Relaxed surfaces of Fe2TiSb (Fm-3m)

Miller indices refer to the conventional cell with roughly a = 6.0 Å. A slab's termination, or an adsorbate's site, needn't be the most stable one. Unless it was free, the lattice is the bulk crystal's, which may come from another functional.

A (110) slab (12 Fe, 6 Sb and 6 Ti atoms), relaxed in r2SCAN:
24
Lattice="4.3377 0 0 0 5.9238 0 0 0 25.5443" pbc="T T F"
Sb 0 0 7.208
Fe 2.169 1.501 7.289
Fe 2.169 4.422 7.29
Ti 0 2.962 7.481
Ti 2.169 0 9.481
Fe 0 1.47 9.498
Sb 2.169 2.962 9.54
Fe 0 4.453 9.498
Sb 0 0 11.679
Fe 2.169 1.479 11.692
Ti 0 2.962 11.691
Fe 2.169 4.444 11.692
Ti 2.169 0 13.853
Fe 0 1.483 13.852
Sb 2.169 2.962 13.866
Fe 0 4.441 13.852
Sb 0 0 16.005
Fe 2.169 1.491 16.047
Fe 2.169 4.432 16.047
Ti 0 2.962 16.063
Ti 2.169 0 18.064
Fe 0 1.461 18.255
Sb 2.169 2.962 18.337
Fe 0 4.463 18.255

A (111) slab (24 Fe, 12 Sb and 12 Ti atoms), relaxed in r2SCAN with the first 16 atoms held:
48
Lattice="7.3421 0 0 0 8.6755 0 0 0 24.3243" pbc="T T F"
Fe 7.083 0 10.85
Fe 3.412 2.169 10.85
Fe 7.083 4.338 10.85
Fe 3.412 6.507 10.85
Ti 4.606 0 11.725
Ti 0.935 2.169 11.725
Ti 4.606 4.338 11.725
Ti 0.935 6.507 11.725
Fe 2.13 0 12.6
Fe 5.801 2.169 12.6
Fe 2.13 4.338 12.6
Fe 5.801 6.507 12.6
Sb 6.996 0 13.475
Sb 3.325 2.169 13.475
Sb 6.996 4.338 13.475
Sb 3.325 6.507 13.475
Fe 0.907 6.794 6.748
Fe 4.583 8.388 6.749
Fe 2.163 0.053 7.365
Fe 5.833 6.451 7.363
Ti 7.069 0.014 8.24
Ti 3.398 6.493 8.241
Ti 3.475 2.182 8.32
Ti 7.146 4.324 8.32
Fe 0.969 6.515 9.029
Fe 4.642 8.667 9.03
Fe 1.058 2.124 9.095
Fe 4.728 4.382 9.096
Sb 5.896 2.181 9.885
Sb 2.224 4.325 9.885
Sb 5.866 6.52 10.021
Sb 2.195 8.661 10.021
Fe 0.852 6.508 14.345
Fe 4.523 8.674 14.345
Fe 0.854 2.168 14.355
Fe 4.525 4.339 14.355
Ti 2.053 0.001 15.265
Ti 5.727 2.168 15.258
Ti 2.056 4.338 15.258
Ti 5.724 6.506 15.265
Fe 6.926 0 16.157
Fe 3.254 2.17 16.162
Fe 6.925 4.337 16.162
Fe 3.255 6.506 16.157
Sb 0.799 2.169 17.004
Sb 4.47 4.337 17.004
Sb 0.8 6.508 16.999
Sb 4.471 8.674 16.999

A (311) slab (24 Fe, 12 Sb and 12 Ti atoms, net moment 3.9 μB), relaxed in r2SCAN:
48
Lattice="7.3421 0 0 -2.2167 8.2346 0 0 0 25.7613" pbc="T T F"
Sb -0.991 6.406 7.256
Fe -0.047 2.334 7.644
Fe 3.907 5.684 7.971
Ti 2.231 0.806 8.389
Ti 1.351 4.923 8.356
Fe 6.214 4.168 8.693
Fe 5.049 8.213 8.662
Sb 3.711 3.349 9.069
Sb 2.524 7.606 9.097
Fe 1.207 2.705 9.64
Fe 0.087 6.814 9.661
Ti 6.056 1.914 10.046
Ti 4.97 6.062 10.159
Fe 2.485 5.299 10.501
Fe 3.539 1.184 10.566
Sb 1.078 0.452 11.06
Sb 0.006 4.579 11.076
Fe 4.857 3.813 11.463
Fe 3.729 7.937 11.476
Ti 2.405 3.086 11.949
Ti 1.292 7.203 11.952
Fe -0.104 2.336 12.39
Fe -1.194 6.462 12.447
Sb 4.779 1.6 12.882
Sb 3.672 5.708 12.879
Fe 2.302 0.845 13.314
Fe 1.212 4.971 13.371
Ti 7.158 0.105 13.81
Ti 6.046 4.222 13.812
Fe 3.594 3.494 14.298
Fe 2.505 7.606 14.286
Sb 1.102 2.729 14.686
Sb 0.03 6.856 14.701
Fe 4.912 6.123 15.195
Fe 5.966 2.009 15.26
Ti 3.48 1.246 15.603
Ti 2.394 5.393 15.715
Fe 1.021 0.493 16.101
Fe -0.098 4.603 16.121
Sb 4.74 3.959 16.692
Sb 3.71 7.937 16.664
Fe 2.237 3.139 17.068
Fe 1.184 7.329 17.099
Ti -0.243 2.385 17.406
Ti -1.122 6.501 17.372
Fe 4.544 1.623 17.791
Fe 1.155 4.974 18.117
Sb 2.1 0.901 18.505

A (221) slab (24 Fe, 12 Sb and 12 Ti atoms, net moment 0.6 μB), relaxed in r2SCAN with the first 20 atoms held:
48
Lattice="4.3377 0 0 0 12.6166 0 0 0 27.429" pbc="T T F"
Fe 0 4.716 11.423
Fe 2.169 11.025 11.423
Sb 2.169 6.107 11.932
Ti 0 12.415 11.932
Fe 2.169 1.189 12.442
Fe 0 7.498 12.442
Sb 0 2.58 12.951
Ti 2.169 8.888 12.951
Fe 2.169 3.971 13.46
Fe 0 10.279 13.46
Ti 0 5.361 13.969
Sb 2.169 11.67 13.969
Fe 0 0.444 14.478
Fe 2.169 6.752 14.478
Ti 2.169 1.834 14.987
Sb 0 8.143 14.987
Fe 0 3.225 15.497
Fe 2.169 9.533 15.497
Sb 2.169 4.616 16.006
Ti 0 10.924 16.006
Fe 0 11.423 7.083
Fe 2.169 12.48 7.366
Ti 0 1.317 7.981
Fe 2.169 2.67 8.326
Sb 0 4.16 8.749
Ti 2.169 10.411 8.951
Fe 2.169 5.518 9.325
Fe 0 11.766 9.395
Sb 2.169 0.559 9.946
Ti 0 6.868 9.979
Fe 0 1.976 10.384
Fe 2.169 8.224 10.437
Sb 0 9.597 10.819
Ti 2.169 3.363 10.899
Fe 0 5.996 16.539
Fe 2.169 12.306 16.511
Sb 0 1.095 16.99
Ti 2.169 7.406 17.069
Fe 2.169 2.471 17.518
Fe 0 8.8 17.574
Ti 0 3.853 18.095
Sb 2.169 10.156 18.131
Fe 2.169 5.244 18.629
Fe 0 11.567 18.598
Ti 2.169 0.353 18.89
Sb 0 6.68 19.092
Fe 0 1.64 19.642
Sb 2.169 3.075 20.109

A (210) slab (32 Fe, 16 Sb and 16 Ti atoms, net moment 0.2 μB), relaxed in r2SCAN with the first 20 atoms held:
64
Lattice="7.3421 0 0 2.2167 11.147 0 0 0 25.5951" pbc="T T F"
Ti 3.498 1.608 11.436
Sb 2.217 4.395 11.436
Ti 8.277 7.182 11.436
Sb 6.996 9.969 11.436
Fe 1.022 2.158 12.117
Fe 7.083 4.945 12.117
Fe 5.801 7.731 12.117
Fe 4.52 10.518 12.117
Sb 5.888 2.707 12.798
Ti 4.606 5.494 12.798
Sb 3.325 8.281 12.798
Ti 9.386 11.067 12.798
Fe 4.693 0.47 13.478
Fe 3.412 3.257 13.478
Fe 2.13 6.043 13.478
Fe 8.191 8.83 13.478
Sb 2.217 1.019 14.159
Ti 0.935 3.806 14.159
Sb 6.996 6.593 14.159
Ti 5.715 9.38 14.159
Sb 1.198 3.814 7.272
Ti 2.344 1.036 7.47
Fe 5.679 9.583 7.617
Fe 7.338 1.574 8.023
Fe 3.429 10.155 8.027
Fe 6.086 4.344 8.141
Sb 4.791 2.14 8.589
Sb 2.242 7.817 8.563
Ti 3.539 4.904 8.747
Ti 8.199 10.544 8.756
Fe 8.363 5.571 9.274
Fe 2.338 2.72 9.407
Fe 7.132 8.3 9.355
Fe 5.77 11.136 9.39
Sb 5.86 6.141 9.999
Ti 4.618 8.859 10.04
Ti 7.192 3.277 10.087
Sb 1.104 0.509 10.153
Fe 5.948 1.042 10.724
Fe 4.694 3.843 10.698
Fe 3.385 6.623 10.714
Fe 2.125 9.414 10.713
Fe 7.105 1.587 14.863
Fe 5.811 4.362 14.865
Fe 4.55 7.153 14.887
Fe 3.242 9.922 14.914
Sb 3.333 4.9 15.447
Ti 2.068 7.667 15.507
Ti 4.586 2.095 15.558
Sb 8.084 10.55 15.588
Fe 2.086 2.705 16.217
Fe 8.204 5.408 16.181
Fe 5.604 10.974 16.224
Fe 6.936 8.284 16.281
Ti 0.987 0.375 16.816
Ti 5.764 6.029 16.865
Sb 6.923 3.192 16.98
Sb 4.511 8.784 17.097
Fe 1.974 9.223 17.445
Fe 4.371 3.828 17.58
Fe 3.269 6.454 17.565
Fe 3.313 1.747 17.98
Ti 2.061 4.31 18.104
Sb 8.132 7.016 18.303

A (211) slab (40 Fe, 20 Sb and 20 Ti atoms, net moment 0.1 μB), relaxed in r2SCAN with the first 24 atoms held:
80
Lattice="8.6755 0 0 4.3377 10.505 0 0 0 26.9302" pbc="T T F"
Ti 2.169 2.033 12.242
Ti 6.507 2.033 12.242
Fe 2.169 4.659 12.242
Fe 6.507 4.659 12.242
Sb 6.507 7.285 12.242
Sb 10.844 7.285 12.242
Fe 6.507 9.912 12.242
Fe 10.844 9.912 12.242
Fe 4.338 1.198 13.465
Fe 8.675 1.198 13.465
Sb 4.338 3.824 13.465
Sb 8.675 3.824 13.465
Fe 4.338 6.45 13.465
Fe 8.675 6.45 13.465
Ti 4.338 9.077 13.465
Ti 8.675 9.077 13.465
Sb 2.169 0.363 14.688
Sb 6.507 0.363 14.688
Fe 2.169 2.989 14.688
Fe 6.507 2.989 14.688
Ti 6.507 5.615 14.688
Ti 10.844 5.615 14.688
Fe 6.507 8.242 14.688
Fe 10.844 8.242 14.688
Sb 2.169 0.371 7.22
Fe 6.507 8.243 7.531
Fe 6.507 0.017 7.635
Ti 6.507 5.554 7.572
Sb 4.241 7.272 8.411
Sb 8.773 7.272 8.411
Fe 4.421 9.885 8.48
Fe 8.592 9.885 8.48
Ti 4.34 1.958 8.609
Ti 8.673 1.958 8.609
Fe 4.379 4.685 8.698
Fe 8.634 4.685 8.698
Fe 6.507 1.085 9.715
Sb 2.169 3.703 9.685
Sb 6.507 3.669 9.736
Fe 10.844 6.3 9.727
Fe 6.507 6.364 9.74
Ti 10.844 8.962 9.72
Fe 2.169 1.087 9.783
Ti 6.507 8.988 9.839
Sb 4.351 0.232 11.032
Sb 8.662 0.232 11.032
Fe 4.325 2.837 10.991
Fe 8.688 2.837 10.991
Ti 4.337 5.521 11.026
Ti 8.677 5.521 11.026
Fe 4.328 8.109 10.988
Fe 8.685 8.109 10.988
Ti 4.352 2.142 15.93
Ti 8.662 2.142 15.93
Fe 4.367 4.805 15.933
Fe 8.646 4.805 15.933
Sb 4.34 7.421 15.897
Sb 8.674 7.421 15.897
Fe 4.331 10.046 15.956
Fe 8.682 10.046 15.956
Sb 2.169 3.937 17.053
Fe 10.844 6.566 17.138
Fe 2.169 1.322 17.164
Fe 6.507 6.571 17.173
Ti 6.507 9.187 17.208
Ti 10.844 9.193 17.201
Fe 6.507 1.325 17.253
Sb 6.507 3.932 17.276
Ti 4.294 5.665 18.321
Ti 8.719 5.665 18.321
Fe 4.245 3.034 18.407
Fe 8.768 3.034 18.407
Fe 4.374 8.235 18.444
Fe 8.64 8.235 18.444
Sb 4.369 0.368 18.508
Sb 8.644 0.368 18.508
Fe 6.507 7.418 19.284
Ti 2.169 2.06 19.427
Fe 2.169 4.539 19.649
Sb 10.844 7.294 19.677
